Relaxed structures: P63mc AlN(11-20) on R-3m Cs2O(0001)

4 cells of AlN(11-20) on 7 of Cs2O(0001), with [1-10-2] along [41-50]; the film is strained by +2.3% and −4.3% in the plane and +0.7% along its normal. The learned potential PET-MAD placed the film on the substrate, for up to three pairs of terminations. DFT then relaxed up to 6 Å on each side of the interface, with the rest of the substrate held and the rest of the film rigid, and the same atoms of each slab alone.

The interface (96 Al, 42 Cs, 96 N and 21 O atoms), relaxed in r2SCAN+rVV10:
255
Lattice="-2.0773 10.7941 0 -8.3093 -7.1961 0 0 0 50.4" pbc="T T F"
Cs -6.226 -3.596 7.101
Cs -8.304 0.002 7.101
Cs -4.149 0.002 7.101
Cs -10.381 3.6 7.101
Cs -6.226 3.6 7.101
Cs -2.072 3.6 7.101
Cs -4.149 7.198 7.101
O -8.311 -4.782 8.652
O -6.233 -1.184 8.652
O -2.079 -1.184 8.652
O -8.311 2.414 8.652
O -4.156 2.414 8.652
O -6.233 6.012 8.652
O -2.079 6.012 8.652
Cs -8.302 -2.397 10.119
Cs -4.147 -2.397 10.119
Cs -6.225 1.201 10.119
Cs -2.07 1.201 10.119
Cs -8.302 4.799 10.119
Cs -4.147 4.799 10.119
Cs -2.07 8.397 10.119
Cs -8.309 -4.797 13.434
Cs -6.232 -1.199 13.434
Cs -2.077 -1.199 13.434
Cs -8.309 2.399 13.434
Cs -4.155 2.399 13.434
Cs -6.232 5.997 13.434
Cs -2.077 5.997 13.434
O -8.309 -2.399 14.95
O -4.155 -2.399 14.95
O -6.232 1.199 14.95
O -2.077 1.199 14.95
O -8.309 4.797 14.95
O -4.155 4.797 14.95
O -2.077 8.395 14.95
Cs -6.232 -3.598 16.467
Cs -8.309 0 16.467
Cs -4.155 0 16.467
Cs 0 0 16.467
Cs -6.232 3.598 16.467
Cs -2.077 3.598 16.467
Cs -4.155 7.196 16.467
Cs -4.213 -2.382 19.761
Cs -6.281 1.24 19.834
Cs -1.986 1.254 19.794
Cs -8.309 4.841 19.817
Cs -4.128 4.809 19.751
Cs -8.336 -2.341 19.863
Cs -2.034 8.437 19.864
O -4.123 0.058 21.163
O -6.185 3.641 21.238
O -4.194 7.231 21.175
O -6.301 -3.568 21.311
O -2.054 3.632 21.284
O -8.248 -7.136 21.359
O -8.363 0.066 21.491
Cs -2.128 -1.192 22.738
Cs -6.226 -1.156 22.814
Cs -4.098 2.386 22.762
Cs -6.191 6.009 22.761
Cs -8.264 -4.786 22.927
Cs -8.274 2.479 22.921
Cs -2.174 5.989 22.867
N -6.406 -4.523 26.132
N -6.572 -1.523 26.147
N -2.255 -0.921 26.146
N -9.691 2.078 26.138
N -2.427 2.084 26.134
N -5.375 2.675 26.139
N -5.535 5.678 26.142
N -1.208 6.27 26.144
Al -5.519 -2.961 26.3
Al -8.245 -2.173 26.303
Al -8.641 0.639 26.306
Al -1.375 0.645 26.297
Al -4.1 1.431 26.305
Al -4.485 4.238 26.296
Al -7.21 5.023 26.296
Al -3.056 8.629 26.304
Al -7.448 -4.732 27.651
N -8.673 -3.314 27.696
N -4.33 -2.702 27.697
Al -3.296 -1.132 27.658
Al -6.219 -0.517 27.658
N -4.52 0.287 27.698
N -7.447 0.898 27.699
N -0.18 0.898 27.691
Al -6.413 2.468 27.655
Al -9.336 3.082 27.652
Al -2.064 3.082 27.652
N -7.637 3.886 27.696
N -3.294 4.495 27.693
Al -2.255 6.063 27.656
Al -5.178 6.679 27.656
N -3.478 7.482 27.696
N -6.424 -4.495 29.251
Al -5.372 -2.923 29.269
Al -8.303 -2.314 29.268
N -6.597 -1.497 29.255
N -2.269 -0.898 29.255
Al -8.49 0.675 29.27
Al -1.218 0.675 29.267
Al -4.15 1.286 29.269
N -9.713 2.101 29.252
N -2.442 2.1 29.252
N -5.386 2.702 29.253
Al -4.333 4.273 29.267
Al -7.266 4.884 29.267
N -5.558 5.697 29.253
N -1.23 6.297 29.253
Al -3.11 8.482 29.268
Al -7.446 -4.719 30.815
N -8.679 -3.302 30.82
N -4.338 -2.692 30.82
Al -3.292 -1.12 30.816
Al -6.229 -0.515 30.815
N -4.524 0.297 30.82
N -7.454 0.906 30.82
N -0.184 0.906 30.819
Al -6.408 2.479 30.816
Al -9.345 3.082 30.814
Al -2.074 3.082 30.814
N -7.64 3.895 30.82
N -3.299 4.504 30.82
Al -2.253 6.075 30.815
Al -5.19 6.68 30.814
N -3.485 7.492 30.82
N -6.418 -4.49 32.379
Al -5.369 -2.916 32.379
Al -8.308 -2.313 32.379
N -6.602 -1.5 32.378
N -2.263 -0.892 32.379
Al -8.485 0.682 32.379
Al -1.215 0.682 32.379
Al -4.153 1.285 32.379
N -9.717 2.098 32.378
N -2.447 2.098 32.378
N -5.379 2.706 32.379
Al -4.331 4.28 32.379
Al -7.269 4.883 32.379
N -5.563 5.696 32.378
N -1.225 6.304 32.379
Al -3.114 8.481 32.379
Al -7.447 -4.715 33.941
N -8.679 -3.299 33.941
N -4.341 -2.691 33.941
Al -3.292 -1.117 33.941
Al -6.23 -0.514 33.941
N -4.524 0.299 33.941
N -7.457 0.907 33.941
N -0.186 0.907 33.941
Al -6.408 2.481 33.941
Al -9.346 3.084 33.941
Al -2.076 3.084 33.941
N -7.64 3.897 33.941
N -3.302 4.505 33.941
Al -2.253 6.079 33.941
Al -5.192 6.682 33.941
N -3.486 7.495 33.941
N -6.418 -4.49 35.504
Al -5.369 -2.916 35.504
Al -8.308 -2.313 35.503
N -6.602 -1.5 35.503
N -2.263 -0.892 35.504
Al -8.485 0.682 35.504
Al -1.215 0.682 35.504
Al -4.153 1.285 35.503
N -9.717 2.098 35.503
N -2.447 2.098 35.503
N -5.379 2.706 35.504
Al -4.331 4.28 35.504
Al -7.269 4.883 35.503
N -5.563 5.696 35.503
N -1.225 6.304 35.504
Al -3.114 8.481 35.503
Al -7.447 -4.715 37.066
N -8.679 -3.299 37.065
N -4.341 -2.691 37.066
Al -3.292 -1.117 37.066
Al -6.23 -0.514 37.065
N -4.524 0.299 37.065
N -7.457 0.907 37.066
N -0.186 0.907 37.066
Al -6.408 2.481 37.066
Al -9.346 3.084 37.065
Al -2.076 3.084 37.065
N -7.64 3.897 37.065
N -3.302 4.505 37.066
Al -2.253 6.079 37.066
Al -5.192 6.682 37.065
N -3.486 7.495 37.065
N -6.416 -4.49 38.623
Al -5.371 -2.919 38.623
Al -8.306 -2.313 38.622
N -6.602 -1.503 38.623
N -2.261 -0.892 38.623
Al -8.487 0.679 38.623
Al -1.216 0.679 38.623
Al -4.151 1.285 38.622
N -9.718 2.095 38.623
N -2.447 2.095 38.623
N -5.377 2.706 38.623
Al -4.332 4.277 38.623
Al -7.267 4.883 38.622
N -5.563 5.693 38.623
N -1.222 6.304 38.623
Al -3.112 8.481 38.622
Al -7.449 -4.721 40.167
N -8.674 -3.293 40.188
N -4.348 -2.695 40.188
Al -3.295 -1.123 40.167
Al -6.226 -0.513 40.166
N -4.519 0.305 40.188
N -7.464 0.903 40.188
N -0.194 0.903 40.188
Al -6.411 2.475 40.167
Al -9.342 3.085 40.166
Al -2.071 3.085 40.166
N -7.635 3.903 40.188
N -3.31 4.501 40.188
Al -2.256 6.073 40.167
Al -5.187 6.683 40.166
N -3.481 7.501 40.188
N -6.413 -4.498 41.748
N -6.594 -1.508 41.747
N -2.258 -0.9 41.748
N -9.71 2.09 41.747
N -2.439 2.09 41.747
N -5.374 2.698 41.748
N -5.555 5.688 41.747
N -1.22 6.296 41.748
Al -5.373 -2.931 41.785
Al -8.294 -2.313 41.785
Al -8.489 0.667 41.785
Al -1.218 0.667 41.785
Al -4.139 1.285 41.785
Al -4.334 4.265 41.785
Al -7.255 4.883 41.785
Al -3.101 8.481 41.785
Al -7.618 -4.758 43.124
Al -3.464 -1.16 43.124
Al -6.165 -0.352 43.122
Al -6.58 2.438 43.124
Al -9.281 3.246 43.122
Al -2.011 3.246 43.122
Al -2.425 6.036 43.124
Al -5.127 6.844 43.122
N -8.649 -3.316 43.296
N -4.33 -2.724 43.296
N -4.494 0.283 43.296
N -7.446 0.874 43.296
N -0.175 0.874 43.296
N -7.61 3.88 43.296
N -3.291 4.472 43.296
N -3.455 7.479 43.296

The strained slab of P63mc AlN(11-20) alone (96 Al and 96 N atoms), relaxed in r2SCAN+rVV10:
192
Lattice="-2.0773 10.7941 0 -8.3093 -7.1961 0 0 0 30.24" pbc="T T F"
N -6.403 -4.511 6.538
N -6.568 -1.506 6.537
N -2.248 -0.913 6.538
N -9.684 2.092 6.537
N -2.414 2.092 6.537
N -5.364 2.685 6.538
N -5.53 5.691 6.537
N -1.21 6.283 6.538
Al -5.531 -2.947 6.708
Al -8.24 -2.145 6.708
Al -8.647 0.651 6.708
Al -1.376 0.651 6.708
Al -4.086 1.453 6.708
Al -4.492 4.249 6.708
Al -7.202 5.051 6.708
Al -3.047 8.649 6.708
N -8.483 -6.288 8.092
Al -7.445 -4.72 8.05
N -8.667 -3.299 8.092
N -4.328 -2.69 8.092
Al -3.291 -1.122 8.05
Al -6.212 -0.504 8.05
N -4.512 0.299 8.092
N -7.444 0.908 8.092
Al -6.407 2.476 8.05
Al -9.328 3.094 8.05
Al -2.058 3.094 8.05
N -7.628 3.897 8.092
N -3.29 4.506 8.092
Al -2.252 6.074 8.05
Al -5.174 6.692 8.05
N -3.474 7.495 8.092
N -6.419 -4.486 9.651
Al -5.367 -2.912 9.667
Al -8.298 -2.303 9.667
N -6.591 -1.486 9.651
N -2.264 -0.887 9.651
Al -8.483 0.686 9.667
Al -1.212 0.686 9.667
Al -4.144 1.295 9.667
N -9.707 2.112 9.651
N -2.437 2.112 9.651
N -5.38 2.711 9.651
Al -4.329 4.284 9.667
Al -7.26 4.893 9.667
N -5.553 5.71 9.651
N -1.225 6.309 9.651
Al -3.105 8.491 9.667
Al -7.441 -4.71 11.213
N -8.673 -3.294 11.218
N -4.333 -2.683 11.218
Al -3.286 -1.112 11.213
Al -6.224 -0.507 11.213
N -4.519 0.304 11.218
N -7.449 0.915 11.218
N -0.179 0.915 11.218
Al -6.402 2.486 11.213
Al -9.34 3.091 11.213
Al -2.069 3.091 11.213
N -7.635 3.903 11.218
N -3.295 4.513 11.218
Al -2.248 6.084 11.213
Al -5.185 6.689 11.213
N -3.48 7.501 11.218
N -6.412 -4.483 12.777
Al -5.363 -2.909 12.777
Al -8.302 -2.306 12.776
N -6.596 -1.493 12.776
N -2.257 -0.885 12.777
Al -8.479 0.689 12.777
Al -1.209 0.689 12.777
Al -4.147 1.292 12.776
N -9.711 2.105 12.776
N -2.441 2.105 12.776
N -5.373 2.713 12.777
Al -4.325 4.287 12.777
Al -7.263 4.89 12.776
N -5.557 5.703 12.776
N -1.219 6.311 12.777
Al -3.108 8.488 12.776
Al -7.441 -4.708 14.339
N -8.673 -3.292 14.338
N -4.335 -2.684 14.339
Al -3.286 -1.11 14.339
Al -6.224 -0.507 14.338
N -4.518 0.306 14.338
N -7.451 0.914 14.339
N -0.18 0.914 14.339
Al -6.402 2.488 14.339
Al -9.34 3.091 14.338
Al -2.07 3.091 14.338
N -7.634 3.904 14.338
N -3.296 4.512 14.339
Al -2.247 6.086 14.339
Al -5.186 6.689 14.338
N -3.479 7.502 14.338
N -6.412 -4.483 15.901
Al -5.363 -2.909 15.901
Al -8.302 -2.306 15.9
N -6.596 -1.493 15.9
N -2.257 -0.885 15.901
Al -8.479 0.689 15.901
Al -1.209 0.689 15.901
Al -4.147 1.292 15.9
N -9.711 2.105 15.9
N -2.441 2.105 15.9
N -5.373 2.713 15.901
Al -4.325 4.287 15.901
Al -7.263 4.89 15.9
N -5.557 5.703 15.9
N -1.219 6.311 15.901
Al -3.108 8.488 15.9
Al -7.441 -4.708 17.463
N -8.673 -3.292 17.463
N -4.335 -2.684 17.463
Al -3.286 -1.11 17.463
Al -6.224 -0.507 17.463
N -4.518 0.306 17.463
N -7.451 0.914 17.463
N -0.18 0.914 17.463
Al -6.402 2.488 17.463
Al -9.34 3.091 17.463
Al -2.07 3.091 17.463
N -7.634 3.904 17.463
N -3.296 4.512 17.463
Al -2.247 6.086 17.463
Al -5.186 6.689 17.463
N -3.479 7.502 17.463
N -6.41 -4.483 19.021
Al -5.365 -2.912 19.02
Al -8.3 -2.306 19.02
N -6.596 -1.496 19.02
N -2.255 -0.885 19.021
Al -8.481 0.686 19.02
Al -1.21 0.686 19.02
Al -4.145 1.292 19.02
N -9.712 2.102 19.02
N -2.441 2.102 19.02
N -5.371 2.713 19.021
Al -4.326 4.284 19.02
Al -7.261 4.89 19.02
N -5.557 5.7 19.02
N -1.216 6.311 19.021
Al -3.107 8.488 19.02
Al -7.443 -4.714 20.565
N -8.668 -3.287 20.586
N -4.342 -2.688 20.586
Al -3.289 -1.116 20.565
Al -6.22 -0.506 20.564
N -4.513 0.311 20.586
N -7.458 0.91 20.586
N -0.188 0.91 20.586
Al -6.405 2.482 20.565
Al -9.336 3.092 20.564
Al -2.065 3.092 20.564
N -7.629 3.909 20.586
N -3.304 4.508 20.586
Al -2.25 6.08 20.565
Al -5.181 6.69 20.564
N -3.475 7.508 20.586
N -6.407 -4.492 22.146
N -6.588 -1.501 22.144
N -2.252 -0.894 22.146
N -9.704 2.097 22.144
N -2.433 2.097 22.144
N -5.368 2.704 22.146
N -5.549 5.695 22.144
N -1.214 6.302 22.146
Al -5.367 -2.925 22.183
Al -8.288 -2.306 22.182
Al -8.483 0.674 22.183
Al -1.212 0.674 22.183
Al -4.133 1.292 22.182
Al -4.328 4.272 22.183
Al -7.249 4.89 22.182
Al -3.095 8.488 22.182
Al -7.612 -4.751 23.521
Al -3.458 -1.153 23.521
Al -6.159 -0.346 23.52
Al -6.574 2.445 23.521
Al -9.275 3.252 23.52
Al -2.005 3.252 23.52
Al -2.419 6.043 23.521
Al -5.121 6.851 23.52
N -8.643 -3.309 23.694
N -4.324 -2.717 23.694
N -4.488 0.289 23.694
N -7.44 0.881 23.694
N -0.169 0.881 23.694
N -7.604 3.887 23.694
N -3.285 4.479 23.694
N -3.449 7.485 23.694
